Relaxed surfaces of CoFeP (P-62m)

Miller indices refer to the conventional cell with roughly a = 5.7 Å, c = 3.4 Å. A slab's termination, or an adsorbate's site, needn't be the most stable one. Unless it was free, the lattice is the bulk crystal's, which may come from another functional.

A (11-21) slab (12 Co, 12 Fe and 12 P atoms, net moment 36.9 μB), relaxed in r2SCAN with the first 18 atoms held:
36
Lattice="6.6567 0 0 -0.6617 6.6237 0 0 0 21.8204" pbc="T T F"
P 5.995 4.172 9.264
P 3.555 6.38 9.264
Fe 4.62 2.16 9.483
Fe 1.69 4.812 9.483
Co 2.407 0.762 9.831
Co 0.519 2.471 9.831
Fe 5.907 6.527 9.925
Co 4.185 4.624 10.327
P 2.667 2.946 10.362
P 5.995 1.72 11.459
P 1.116 6.136 11.459
Fe 4.129 0.152 11.677
Fe -0.259 4.124 11.677
Co 4.185 2.726 12.025
Co 2.297 4.435 12.025
Fe 1.69 1.867 12.119
Co 5.963 6.588 12.521
P 4.444 4.91 12.556
P 4.266 2.166 7.028
P 1.731 4.461 7.028
Fe 2.947 0.045 7.345
Fe -0.248 2.937 7.345
Co 5.444 0.505 7.699
Fe 4.163 4.6 7.698
Co -0.039 5.467 7.699
P 0.918 1.014 8.025
Co 2.416 2.669 8.031
Fe 5.944 2.216 13.812
Fe 1.614 6.135 13.812
P 3.631 1.552 13.858
P 1.184 3.767 13.858
Co 5.931 4.694 14.197
Co 4.081 6.368 14.197
Fe 3.471 3.835 14.311
Co 1.635 1.807 14.61
P 0.179 0.198 14.828

A (11-21) slab (12 Co, 12 Fe and 12 P atoms, net moment 37.1 μB), relaxed in r2SCAN with the first 18 atoms held:
36
Lattice="6.6567 0 0 -0.6617 6.6237 0 0 0 21.8204" pbc="T T F"
P 0.179 0.198 5.743
Co 1.635 1.807 5.961
Fe 3.471 3.835 6.26
Co 5.931 4.694 6.374
Co 4.081 6.368 6.374
P 3.631 1.552 6.713
P 1.184 3.767 6.713
Fe 5.944 2.216 6.758
Fe 1.614 6.135 6.758
P 4.444 4.91 8.014
Co 5.963 6.588 8.049
Fe 1.69 1.867 8.451
Co 4.185 2.726 8.545
Co 2.297 4.435 8.545
Fe 4.129 0.152 8.893
Fe -0.259 4.124 8.893
P 5.995 1.72 9.112
P 1.116 6.136 9.112
P 2.694 2.976 10.291
Co 4.193 4.632 10.252
Fe 5.923 6.545 10.619
Co 2.399 0.789 10.758
Co 0.547 2.465 10.758
Fe 4.642 2.187 11.128
Fe 1.715 4.837 11.128
P 6.022 4.185 11.266
P 3.565 6.408 11.266
P 0.92 1.017 12.557
Co 2.422 2.675 12.577
Co 5.446 0.504 12.86
Fe 4.176 4.614 12.869
Co -0.04 5.469 12.86
Fe 2.957 0.043 13.218
Fe -0.251 2.947 13.218
P 4.276 2.165 13.567
P 1.729 4.47 13.567

A (11-21) slab with F added as an adsorbate (12 Co, 1 F, 12 Fe and 12 P atoms, net moment 37.2 μB), relaxed in r2SCAN with the first 18 atoms held:
37
Lattice="6.6567 0 0 -0.6617 6.6237 0 0 0 21.8204" pbc="T T F"
P 4.266 2.166 5.778
P 1.731 4.461 5.778
Fe 2.947 0.045 6.095
Fe -0.248 2.937 6.095
Co 5.444 0.505 6.449
Fe 4.163 4.6 6.448
Co -0.039 5.467 6.449
P 0.918 1.014 6.775
Co 2.416 2.669 6.781
P 5.995 4.172 8.014
P 3.555 6.38 8.014
Fe 4.62 2.16 8.233
Fe 1.69 4.812 8.233
Co 2.407 0.762 8.581
Co 0.519 2.471 8.581
Fe 5.907 6.527 8.675
P 2.667 2.946 9.112
Co 4.185 4.624 9.077
P 5.955 1.717 10.184
P 1.115 6.108 10.193
Fe -0.261 4.097 10.431
Fe 4.083 0.158 10.505
Co 4.14 2.7 10.822
Co 2.283 4.409 10.794
Fe 1.671 1.832 10.933
P 4.434 4.892 11.305
Co 5.956 6.584 11.273
P 1.118 3.721 12.512
Fe 5.913 2.149 12.57
Fe 1.59 6.111 12.605
P 3.584 1.512 12.651
Co 5.927 4.658 12.917
Co 4.115 6.363 12.995
Fe 3.454 3.777 13.151
Co 1.567 1.837 13.387
P 0.234 0.136 13.587
F 2.978 5.317 14.319

A (11-21) slab (12 Co, 12 Fe and 12 P atoms, net moment 37.1 μB), relaxed in r2SCAN with the first 18 atoms held:
36
Lattice="6.6567 0 0 -0.6617 6.6237 0 0 0 21.8204" pbc="T T F"
P 4.266 2.166 5.778
P 1.731 4.461 5.778
Fe 2.947 0.045 6.095
Fe -0.248 2.937 6.095
Co 5.444 0.505 6.449
Fe 4.163 4.6 6.448
Co -0.039 5.467 6.449
P 0.918 1.014 6.775
Co 2.416 2.669 6.781
P 5.995 4.172 8.014
P 3.555 6.38 8.014
Fe 4.62 2.16 8.233
Fe 1.69 4.812 8.233
Co 2.407 0.762 8.581
Co 0.519 2.471 8.581
Fe 5.907 6.527 8.675
P 2.667 2.946 9.112
Co 4.185 4.624 9.077
P 5.964 1.709 10.186
P 1.109 6.102 10.186
Fe 4.088 0.148 10.478
Fe -0.257 4.08 10.481
Co 4.139 2.679 10.793
Co 2.255 4.383 10.797
Fe 1.66 1.838 10.967
P 4.413 4.873 11.322
Co 5.95 6.573 11.267
Fe 5.921 2.193 12.569
Fe 1.594 6.113 12.565
P 3.62 1.53 12.658
P 1.164 3.748 12.662
Co 5.911 4.681 12.961
Co 4.068 6.343 12.96
Fe 3.457 3.811 13.064
Co 1.621 1.778 13.403
P 0.159 0.179 13.579
